Relaxed structures: Im-3m Li(100) on P4/nmm ZrSiSe(001)

10 cells of Li(100) on 9 of ZrSiSe(001), with [013] along [100]; the film is strained by −1.4% and −1.4% in the plane and +2.7% along its normal. The learned potential PET-MAD placed the film on the substrate, for up to three pairs of terminations. DFT then relaxed up to 6 Å on each side of the interface, with the rest of the substrate held and the rest of the film rigid, and the same atoms of each slab alone.

The interface (Li70Se36Si36Zr36), relaxed in r2SCAN+rVV10:
178
Lattice="10.8286 0 0 0 10.8286 0 0 0 40.96" pbc="T T F"
Se 1.802 0.002 6.785
Se 5.412 0.002 6.785
Se 9.021 0.002 6.785
Se 1.802 3.612 6.785
Se 5.412 3.612 6.785
Se 9.021 3.612 6.785
Se 1.802 7.221 6.785
Se 5.412 7.221 6.785
Se 9.021 7.221 6.785
Zr 3.607 1.806 7.914
Zr 7.217 1.806 7.914
Zr 10.826 1.806 7.914
Zr 3.607 5.416 7.914
Zr 7.217 5.416 7.914
Zr 10.826 5.416 7.914
Zr 3.607 9.025 7.914
Zr 7.217 9.025 7.914
Zr 10.826 9.025 7.914
Si 3.607 0.001 10.059
Si 7.217 0.001 10.059
Si 10.826 0.001 10.059
Si 1.801 1.804 10.059
Si 5.41 1.804 10.059
Si 9.02 1.804 10.059
Si 3.607 3.61 10.059
Si 7.217 3.61 10.059
Si 10.826 3.61 10.059
Si 1.801 5.413 10.059
Si 5.41 5.413 10.059
Si 9.02 5.413 10.059
Si 3.607 7.22 10.059
Si 7.217 7.22 10.059
Si 10.826 7.22 10.059
Si 1.801 9.023 10.059
Si 5.41 9.023 10.059
Si 9.02 9.023 10.059
Zr 1.805 0 12.211
Zr 5.414 0 12.211
Zr 9.024 0 12.211
Zr 1.805 3.61 12.211
Zr 5.414 3.61 12.211
Zr 9.024 3.61 12.211
Zr 1.805 7.219 12.211
Zr 5.414 7.219 12.211
Zr 9.024 7.219 12.211
Se 0 1.805 13.245
Se 3.61 1.805 13.245
Se 7.219 1.805 13.245
Se 0 5.414 13.245
Se 3.61 5.414 13.245
Se 7.219 5.414 13.245
Se 0 9.024 13.245
Se 3.61 9.024 13.245
Se 7.219 9.024 13.245
Se 1.805 0 15.408
Se 5.414 0 15.408
Se 9.024 0 15.408
Se 1.805 3.61 15.408
Se 5.414 3.61 15.408
Se 9.024 3.61 15.408
Se 1.805 7.219 15.408
Se 5.414 7.219 15.408
Se 9.024 7.219 15.408
Zr 0 1.805 16.442
Zr 3.61 1.805 16.442
Zr 7.219 1.805 16.442
Zr 0 5.414 16.442
Zr 3.61 5.414 16.442
Zr 7.219 5.414 16.442
Zr 0 9.024 16.442
Zr 3.61 9.024 16.442
Zr 7.219 9.024 16.442
Si -0.001 0.004 18.602
Si 7.221 0.003 18.598
Si 1.801 1.808 18.6
Si 5.416 1.809 18.595
Si 9.023 1.809 18.602
Si 3.603 3.612 18.597
Si 7.219 3.61 18.601
Si 10.826 3.612 18.602
Si 1.8 5.419 18.604
Si 5.412 5.415 18.597
Si 9.024 5.418 18.602
Si 0.002 7.222 18.608
Si 3.609 7.219 18.605
Si 7.22 7.22 18.602
Si 1.809 9.022 18.605
Si 5.418 9.022 18.602
Si 9.025 9.027 18.603
Si 3.613 10.826 18.595
Zr 1.811 0.009 20.692
Zr 5.429 0.009 20.684
Zr 9.015 0.018 20.689
Zr 1.79 3.616 20.697
Zr 5.41 3.612 20.688
Zr 9.025 3.614 20.692
Zr 1.813 7.209 20.721
Zr 5.418 7.21 20.701
Zr 9.018 7.221 20.702
Se 3.608 1.801 21.836
Se 3.603 5.372 21.906
Se 7.207 5.396 21.895
Se 10.777 5.431 21.946
Se 3.657 9.033 21.894
Se 7.252 9.036 21.936
Se 0.014 9.057 21.878
Se 7.206 1.808 21.979
Se 10.818 1.831 21.973
Li 7.613 3.684 23.642
Li 1.706 5.147 23.63
Li 3.814 7.082 23.629
Li 7.173 7.125 23.632
Li 10.398 10.786 23.622
Li 1.999 1.611 23.676
Li 5.122 2.058 23.728
Li 10.722 7.415 23.671
Li 2.016 9.208 23.68
Li 5.49 9.493 23.655
Li 7.54 1.004 24.493
Li 10.466 2.694 24.572
Li 5.732 5.101 25.12
Li 9.423 5.567 25.108
Li 8.424 9.014 25.183
Li 3.769 0.159 25.591
Li 3.119 3.693 25.553
Li 1.936 6.99 25.859
Li 5.067 7.979 25.982
Li 0.717 10 25.972
Li 5.353 2.453 26.837
Li 8.208 3.504 26.779
Li 9.313 0.595 26.904
Li 1.691 1.622 26.97
Li 0.658 4.588 26.992
Li 7.373 6.759 27.011
Li 6.315 10.289 26.974
Li 10.308 7.786 27.091
Li 3.994 5.724 27.386
Li 2.919 9.045 27.45
Li 3.983 0.356 28.921
Li 7.232 1.439 28.921
Li 10.48 2.522 28.921
Li 2.9 3.605 28.921
Li 6.149 4.688 28.921
Li 9.398 5.77 28.921
Li 1.818 6.853 28.921
Li 5.066 7.936 28.921
Li 8.315 9.019 28.921
Li 0.735 10.102 28.921
Li 9.396 0.36 30.651
Li 1.816 1.443 30.651
Li 5.064 2.526 30.651
Li 8.313 3.609 30.651
Li 0.733 4.692 30.651
Li 3.981 5.774 30.651
Li 7.23 6.857 30.651
Li 10.479 7.94 30.651
Li 2.899 9.023 30.651
Li 6.147 10.106 30.651
Li 3.981 0.367 32.387
Li 7.23 1.45 32.387
Li 10.478 2.532 32.387
Li 2.898 3.615 32.387
Li 6.147 4.698 32.387
Li 9.396 5.781 32.387
Li 1.815 6.864 32.387
Li 5.064 7.947 32.387
Li 8.313 9.03 32.387
Li 0.733 10.112 32.387
Li 9.393 0.369 34.281
Li 1.813 1.452 34.281
Li 5.061 2.535 34.281
Li 8.31 3.618 34.281
Li 0.73 4.7 34.281
Li 3.978 5.783 34.281
Li 7.227 6.866 34.281
Li 10.476 7.949 34.281
Li 2.896 9.032 34.281
Li 6.144 10.115 34.281

The strained slab of Im-3m Li(100) alone (Li70), relaxed in r2SCAN+rVV10:
70
Lattice="10.8286 0 0 0 10.8286 0 0 0 24" pbc="T T F"
Li 9.41 0.375 6.64
Li 1.83 1.458 6.64
Li 5.079 2.54 6.64
Li 8.328 3.623 6.64
Li 0.748 4.706 6.64
Li 3.996 5.789 6.64
Li 7.245 6.872 6.64
Li 10.493 7.955 6.64
Li 2.913 9.037 6.64
Li 6.162 10.12 6.64
Li 3.999 0.372 8.534
Li 7.247 1.455 8.534
Li 10.496 2.538 8.534
Li 2.916 3.621 8.534
Li 6.165 4.704 8.534
Li 9.413 5.787 8.534
Li 1.833 6.869 8.534
Li 5.082 7.952 8.534
Li 8.33 9.035 8.534
Li 0.75 10.118 8.534
Li 9.414 0.366 10.272
Li 1.834 1.449 10.272
Li 5.083 2.532 10.272
Li 8.331 3.615 10.272
Li 0.751 4.698 10.272
Li 4 5.781 10.272
Li 7.248 6.864 10.272
Li 10.497 7.947 10.272
Li 2.917 9.029 10.272
Li 6.166 10.112 10.272
Li 4.001 0.362 12
Li 7.25 1.445 12
Li 10.498 2.528 12
Li 2.918 3.611 12
Li 6.167 4.694 12
Li 9.415 5.777 12
Li 1.835 6.859 12
Li 5.084 7.942 12
Li 8.333 9.025 12
Li 0.753 10.108 12
Li 9.414 0.366 13.729
Li 1.834 1.449 13.729
Li 5.082 2.532 13.729
Li 8.331 3.615 13.729
Li 0.751 4.698 13.729
Li 3.999 5.781 13.729
Li 7.248 6.864 13.729
Li 10.496 7.946 13.729
Li 2.916 9.029 13.729
Li 6.165 10.112 13.729
Li 3.999 0.373 15.466
Li 7.248 1.456 15.466
Li 10.496 2.539 15.466
Li 2.916 3.621 15.466
Li 6.165 4.704 15.466
Li 9.413 5.787 15.466
Li 1.833 6.87 15.466
Li 5.082 7.953 15.466
Li 8.331 9.036 15.466
Li 0.75 10.119 15.466
Li 9.411 0.375 17.36
Li 1.831 1.458 17.36
Li 5.079 2.541 17.36
Li 8.328 3.624 17.36
Li 0.748 4.707 17.36
Li 3.996 5.79 17.36
Li 7.245 6.872 17.36
Li 10.493 7.955 17.36
Li 2.913 9.038 17.36
Li 6.162 10.121 17.36
